Relaxed surfaces of AgIn2 (I4/mcm)

Miller indices refer to the conventional cell with roughly a = 6.9 Å, c = 5.6 Å. A slab's termination, or an adsorbate's site, needn't be the most stable one. Unless it was free, the lattice is the bulk crystal's, which may come from another functional.

A (110) slab (4 Ag and 8 In atoms), relaxed in RPBE with the first 5 atoms held:
12
Lattice="5.8047 0 0 2.8886 5.0349 0 0 0 22.8865" pbc="T T F"
Ag 5.076 1.259 9.712
Ag 3.618 3.776 9.712
In 6.52 3.776 10.663
In 0.824 0.477 12.223
In 3.523 2.04 12.223
In 5.139 2.976 7.16
In 7.901 4.576 7.16
In 2.173 1.259 8.481
In 6.52 3.776 13.972
Ag 5.076 1.259 14.737
Ag 3.618 3.776 14.737
In 2.173 1.259 15.392

A (110) slab with S added as an adsorbate (4 Ag, 8 In and 1 S atoms), relaxed in RPBE with the first 7 atoms held:
13
Lattice="5.8047 0 0 2.8886 5.0349 0 0 0 22.8865" pbc="T T F"
In 2.173 1.259 6.244
Ag 5.076 1.259 6.899
Ag 3.618 3.776 6.899
In 6.52 3.776 7.665
In 0.824 0.477 9.413
In 3.523 2.04 9.413
In 6.52 3.776 10.973
Ag 4.957 1.263 11.931
Ag 3.672 3.881 11.931
In 2.047 1.477 12.885
In 4.77 3.198 14.732
In 7.893 5.006 14.732
S 1.457 2.496 15.349

A (110) slab with S added as an adsorbate (4 Ag, 8 In and 1 S atoms), relaxed in RPBE with the first 8 atoms held:
13
Lattice="5.8047 0 0 2.8886 5.0349 0 0 0 22.8865" pbc="T T F"
In 5.139 2.976 5.91
In 7.901 4.576 5.91
In 2.173 1.259 7.231
Ag 5.076 1.259 8.462
Ag 3.618 3.776 8.462
In 6.52 3.776 9.413
In 0.824 0.477 10.973
In 3.523 2.04 10.973
In 6.485 3.756 12.426
Ag 5.057 1.266 13.45
Ag 3.614 3.756 13.45
In 2.444 1.415 14.727
S 0.422 0.244 15.511

A (110) slab with S added as an adsorbate (4 Ag, 8 In and 1 S atoms), relaxed in RPBE with the first 7 atoms held:
13
Lattice="5.8047 0 0 2.8886 5.0349 0 0 0 22.8865" pbc="T T F"
In 2.173 1.259 6.244
Ag 5.076 1.259 6.899
Ag 3.618 3.776 6.899
In 6.52 3.776 7.665
In 0.824 0.477 9.413
In 3.523 2.04 9.413
In 6.52 3.776 10.973
Ag 5.076 1.259 11.925
Ag 3.618 3.776 11.925
In 2.173 1.259 12.736
In 5.002 2.897 14.806
In 8.038 4.655 14.806
S 2.173 1.259 15.291

A (110) slab (4 Ag and 8 In atoms), relaxed in RPBE with the first 7 atoms held:
12
Lattice="5.8047 0 0 2.8886 5.0349 0 0 0 22.8865" pbc="T T F"
In 2.173 1.259 6.244
Ag 5.076 1.259 6.899
Ag 3.618 3.776 6.899
In 6.52 3.776 7.665
In 0.824 0.477 9.413
In 3.523 2.04 9.413
In 6.52 3.776 10.973
Ag 5.08 1.261 11.856
Ag 3.624 3.787 11.876
In 2.175 1.265 12.831
In 5.083 2.926 14.524
In 7.88 4.595 14.495
